Relaxed point defects in Hg2ZnS3 (Cmc21)

Each is one defect in a periodic cell, named by the atoms that it adds and removes. Nearby atoms may have rearranged, and its site needn't be the most stable one. Unless it was free, the lattice is the bulk crystal's, which may come from another functional.

P in place of one S atom (Hg16PS23Zn8, charge +1), loosely relaxed in r2SCAN:
48
Lattice="0 7.0347 -6.6259 0 7.0347 6.6259 12.163 0 0" pbc="T T T"
S 5.961 8.07 -4.299
S 4.266 4.742 -4.159
P 1.598 9.099 -4.245
S 7.982 4.841 -3.997
S 10.036 8.243 -4.023
Hg 3.893 9.326 -3.437
Zn 6.07 5.973 -3.296
Hg 2.07 5.325 -3.195
Hg 10.22 5.821 -3.205
Hg 7.832 9.393 -3.243
Zn 11.829 9.128 -3.017
S 0.012 2.462 -1.109
S 6.101 6.054 -0.973
S 1.909 12.812 -0.853
S 4.105 2.213 -0.771
S 1.981 5.814 -0.771
S 4.235 9.317 -0.834
S 12.072 9.515 -0.813
S 7.966 2.269 -0.694
S 10.378 5.694 -0.651
S 7.968 9.323 -0.713
S 10.267 12.865 -0.604
Zn 0.169 4.515 -0.094
Hg 2.058 8.316 -0.087
Zn 0.037 11.703 -0.064
Hg 4.144 11.756 -0.13
Zn 6.029 1.164 -0.027
Hg 4.196 4.607 0.011
Hg 8.062 4.732 -0.049
Hg 10.068 8.099 0.036
Zn 6.078 8.166 -0.004
Hg 10.249 1.342 0.053
Hg 8.024 11.741 0.094
Hg 1.832 0.975 0.226
S 0.607 4.005 2.202
S 6.112 8.07 2.327
S 12.157 11.58 2.296
S 4.355 4.81 2.547
S 8.04 4.774 2.549
S 1.866 8.307 2.479
S 10.185 8.333 2.568
Hg 2.189 5.93 3.185
Zn 12.114 9.412 3.217
Zn 6.177 5.968 3.305
Hg 4.117 9.304 3.338
Hg 7.951 9.469 3.391
Hg 9.813 6.131 3.628
S 6.144 6.069 5.643

P in place of one S atom (Hg16PS23Zn8, charge +3), relaxed in r2SCAN:
48
Lattice="0 7.0347 -6.6259 0 7.0347 6.6259 12.163 0 0" pbc="T T T"
P 3.143 6.441 -4.889
S 4.378 4.76 -4.419
S 6.213 8.034 -4.35
S 11.978 4.526 -4.08
S 7.985 4.78 -4.09
S 10.337 8.242 -4.02
Zn 6.14 5.926 -3.375
Hg 4.56 9.553 -3.393
Hg 8.166 9.359 -3.282
Hg 10.032 5.835 -3.091
Hg 1.717 5.957 -2.979
Zn 11.685 9.72 -3.028
S 6.096 6.049 -1.058
S 12.001 2.544 -0.902
S 4.045 9.133 -0.918
S 4.121 2.34 -0.757
S 7.891 2.324 -0.754
S 7.89 9.391 -0.755
S 12.064 9.718 -0.813
S 10.392 12.91 -0.731
Hg 1.865 1.262 -0.554
S 10.214 5.872 -0.602
S 1.783 5.817 -0.527
Hg 4.738 11.404 -0.467
Hg 4.138 4.823 -0.133
Zn 6.036 8.153 -0.09
Zn 6.007 1.177 -0.036
Hg 8.027 4.727 0.034
Hg 8.25 11.813 0.019
S 2.099 12.868 -0.037
Hg 9.989 1.204 0.056
Zn 12.027 4.634 0.083
Hg 1.766 8.317 0.064
Hg 10.035 8.319 0.094
Zn 12.136 11.79 0.294
S 6.038 8.118 2.244
S 12.108 4.549 2.424
S 4.159 4.846 2.519
S 7.918 4.755 2.568
S 10.181 8.279 2.618
S 1.809 8.398 2.656
Hg 1.947 5.938 2.884
Zn 6.096 6.022 3.216
Hg 10.036 5.89 3.348
Hg 4.115 9.33 3.313
Hg 8.009 9.401 3.335
Zn 11.979 9.451 3.39
S 6.232 6.148 5.549

P in place of one S atom (Hg16PS23Zn8, charge +2, atomic moments summing to 0.6 μB), loosely relaxed in r2SCAN:
48
Lattice="0 7.0347 -6.6259 0 7.0347 6.6259 12.163 0 0" pbc="T T T"
S 5.928 8.071 -4.276
P 1.709 9.198 -4.334
S 4.255 4.74 -4.1
S 10.1 8.243 -4.057
S 7.967 4.841 -4.023
Zn 6.076 5.971 -3.286
Hg 3.959 9.394 -3.266
Hg 2.024 5.286 -3.213
Hg 10.177 5.808 -3.194
Hg 7.853 9.342 -3.246
Zn 11.785 9.298 -3.071
S 12.141 2.427 -1.114
S 6.108 6.052 -0.964
S 12.131 9.516 -0.878
S 4.1 2.215 -0.755
S 1.949 5.766 -0.769
S 4.228 9.323 -0.752
S 1.925 12.797 -0.786
S 7.928 2.267 -0.702
S 10.354 5.701 -0.651
S 7.984 9.305 -0.723
S 10.262 12.832 -0.644
Zn 0.103 4.489 -0.145
Hg 2.063 8.224 -0.074
Zn 0.026 11.692 -0.065
Zn 6.017 1.139 0.004
Hg 10.181 1.286 -0.003
Hg 4.206 4.634 -0.025
Hg 8.057 4.715 -0.017
Hg 10.12 8.127 0.002
Zn 6.102 8.155 0.009
Hg 4.185 11.773 -0.039
Hg 1.858 1.025 0.131
Hg 8.021 11.721 0.065
S 0.691 4.006 2.176
S 6.101 8.044 2.338
S 12.12 11.578 2.288
S 4.323 4.807 2.531
S 1.847 8.318 2.477
S 10.169 8.35 2.535
S 8.031 4.737 2.561
Zn 12.091 9.413 3.211
Zn 6.174 5.932 3.308
Hg 2.293 6.03 3.341
Hg 4.114 9.29 3.323
Hg 7.937 9.477 3.378
Hg 9.786 6.16 3.588
S 6.132 6.061 5.643

P in place of one S atom (Hg32PS47Zn16, charge -1), relaxed in r2SCAN:
96
Lattice="12.163 -7.0347 0 -12.163 -7.0347 0 0 -7.0347 -13.2519" pbc="T T T"
Hg -1.932 -19.871 -13.239
Hg -8.098 -16.36 -13.211
Hg -4.142 -16.384 -13.237
Hg 4.104 -16.431 -13.215
Hg 8.037 -16.373 -13.233
Zn -6.104 -12.931 -13.246
Hg -1.976 -12.858 -13.238
Hg 1.963 -12.872 -13.245
Zn 0.009 -9.413 -13.243
Hg -10.211 -12.862 -13.06
S -0.04 -16.552 -10.913
S 6.056 -13.057 -10.918
S -6.098 -13.041 -10.905
S 0.021 -9.568 -10.907
S -4.214 -16.318 -10.663
S 4.215 -16.336 -10.655
S -1.919 -12.791 -10.668
S 1.875 -12.821 -10.67
S 10.216 -12.794 -10.664
S -4.188 -9.276 -10.661
P -10.368 -12.759 -10.639
S 4.162 -9.299 -10.65
Hg 1.987 -15.294 -9.958
Zn -6.114 -15.169 -9.953
Hg -8.23 -11.822 -9.988
Hg -1.93 -8.229 -9.961
Hg 1.956 -8.055 -9.979
Zn -0.065 -18.666 -9.904
Hg -1.998 -15.24 -9.937
Zn 6.078 -15.174 -9.939
Hg -4.157 -11.736 -9.935
Zn -0.014 -11.671 -9.939
Hg 4.087 -11.737 -9.936
Hg 8.008 -11.738 -9.931
S -0.012 -11.541 -7.593
S -6.097 -8.024 -7.592
S 6.065 -8.023 -7.599
S -0.019 -4.506 -7.554
S -1.912 -15.318 -7.36
S 1.879 -15.322 -7.372
S -7.962 -11.798 -7.36
S -4.202 -11.796 -7.357
S 4.175 -11.799 -7.361
S 7.958 -11.796 -7.354
S -1.905 -8.28 -7.371
S 1.877 -8.303 -7.359
Zn -0.016 -16.447 -6.62
Zn -6.095 -12.934 -6.618
Hg -1.982 -12.862 -6.622
Hg 1.957 -12.872 -6.62
Zn 6.064 -12.934 -6.631
Hg -8.07 -9.368 -6.631
Zn -0.013 -9.41 -6.626
Hg -4.125 -9.341 -6.623
Hg 4.085 -9.339 -6.629
Hg 8.026 -9.342 -6.616
Hg -1.984 -5.834 -6.611
Hg 1.992 -5.85 -6.646
S -0.012 -9.539 -4.283
S -6.092 -6.028 -4.289
S 6.073 -6.026 -4.273
S -0.013 -2.505 -4.279
S -1.908 -12.815 -4.052
S 1.881 -12.808 -4.058
S -7.981 -9.287 -4.056
S 4.184 -9.29 -4.053
S 1.877 -5.775 -4.054
S -4.206 -9.292 -4.047
S 7.962 -9.289 -4.041
S -1.907 -5.776 -4.04
Hg -4.119 -11.744 -3.29
Zn -0.016 -11.667 -3.325
Hg 4.1 -11.743 -3.302
Hg -10.197 -8.226 -3.3
Hg -1.981 -8.235 -3.299
Hg 1.969 -8.226 -3.299
Hg 10.186 -8.229 -3.281
Zn -6.097 -8.148 -3.307
Zn 6.068 -8.149 -3.304
Hg -4.129 -4.71 -3.297
Hg 4.09 -4.705 -3.308
Zn -0.01 -4.632 -3.316
S 0.008 -11.541 -1.007
S -6.106 -8.028 -0.967
S 6.06 -8.032 -0.965
S -0.008 -4.507 -0.973
S 4.171 -11.819 -0.765
S -10.287 -8.266 -0.764
S -4.195 -11.805 -0.723
S -1.915 -8.281 -0.729
S 1.887 -8.296 -0.73
S 10.266 -8.275 -0.718
S -4.202 -4.76 -0.728
S 4.176 -4.752 -0.735
Zn -0.021 -9.436 -0.014
Zn 6.062 -5.901 -0.009

P in place of one S atom (Hg32PS47Zn16, atomic moments summing to 0.7 μB), relaxed in r2SCAN:
96
Lattice="12.163 -7.0347 0 -12.163 -7.0347 0 0 -7.0347 -13.2519" pbc="T T T"
Hg -8.112 -16.359 -13.218
Hg -4.142 -16.384 -13.246
Hg 4.1 -16.423 -13.239
Hg 8.04 -16.378 -13.24
Zn -6.113 -12.941 -13.25
Hg -1.982 -12.86 -13.243
Hg 1.959 -12.871 -13.245
Zn 0.008 -9.419 -13.238
Hg 1.925 -19.876 -13.063
S -0.031 -16.565 -10.91
S -6.13 -13.052 -10.902
S 6.065 -13.058 -10.915
S 0.016 -9.569 -10.902
S -4.214 -16.329 -10.67
S 4.208 -16.329 -10.669
S -1.926 -12.806 -10.671
S 1.869 -12.827 -10.672
S 10.252 -12.81 -10.673
S -4.197 -9.29 -10.665
S 4.158 -9.308 -10.654
P -10.337 -12.775 -10.641
Hg -8.21 -11.777 -9.955
Hg -1.946 -8.249 -9.953
Hg 1.954 -8.077 -9.98
Zn -0.062 -18.66 -9.889
Hg -1.997 -15.253 -9.93
Hg 1.982 -15.287 -9.946
Zn -6.115 -15.184 -9.946
Zn 6.08 -15.173 -9.931
Hg 4.082 -11.751 -9.933
Hg -4.161 -11.75 -9.932
Zn -0.021 -11.678 -9.94
Hg 8.025 -11.748 -9.928
S -0.018 -11.551 -7.597
S -6.096 -8.034 -7.591
S 6.065 -8.032 -7.595
S -0.011 -4.515 -7.556
S -1.909 -15.325 -7.361
S 1.88 -15.319 -7.37
S -7.974 -11.798 -7.358
S -4.205 -11.801 -7.359
S 4.176 -11.807 -7.363
S 7.964 -11.803 -7.357
S -1.906 -8.285 -7.369
S 1.879 -8.313 -7.363
Zn -0.009 -16.45 -6.618
Zn -6.098 -12.943 -6.621
Hg -1.983 -12.87 -6.619
Hg 1.956 -12.866 -6.617
Zn 6.063 -12.943 -6.631
Hg -8.074 -9.36 -6.62
Zn -0.014 -9.42 -6.627
Hg -4.123 -9.348 -6.614
Hg 4.088 -9.349 -6.618
Hg 8.032 -9.348 -6.61
Hg 1.99 -5.873 -6.624
Hg -1.983 -5.843 -6.6
S -0.014 -9.54 -4.283
S -6.094 -6.028 -4.287
S 6.069 -6.027 -4.276
S -0.013 -2.509 -4.279
S -1.912 -12.821 -4.05
S 1.877 -12.815 -4.059
S -7.983 -9.293 -4.049
S -4.206 -9.295 -4.041
S 4.181 -9.298 -4.047
S 7.96 -9.294 -4.039
S -1.908 -5.779 -4.035
S 1.877 -5.779 -4.044
Hg 4.093 -11.755 -3.301
Hg -4.121 -11.749 -3.297
Zn -0.019 -11.669 -3.332
Hg -10.198 -8.233 -3.298
Hg -1.982 -8.239 -3.296
Hg 1.966 -8.233 -3.297
Zn 6.064 -8.15 -3.308
Hg 10.185 -8.237 -3.284
Zn -6.098 -8.148 -3.309
Hg -4.129 -4.714 -3.296
Hg 4.092 -4.709 -3.298
Zn -0.011 -4.632 -3.31
S -0.001 -11.548 -1.008
S -6.111 -8.036 -0.965
S 6.061 -8.037 -0.965
S -0.014 -4.514 -0.967
S 4.159 -11.826 -0.755
S -10.295 -8.26 -0.755
S -4.201 -11.808 -0.726
S -1.914 -8.286 -0.725
S 1.881 -8.295 -0.726
S 10.265 -8.283 -0.717
S -4.212 -4.767 -0.725
S 4.173 -4.757 -0.728
Hg -1.953 -12.845 -0.004
Zn -0.022 -9.44 -0.013
Zn 6.058 -5.908 -0.008
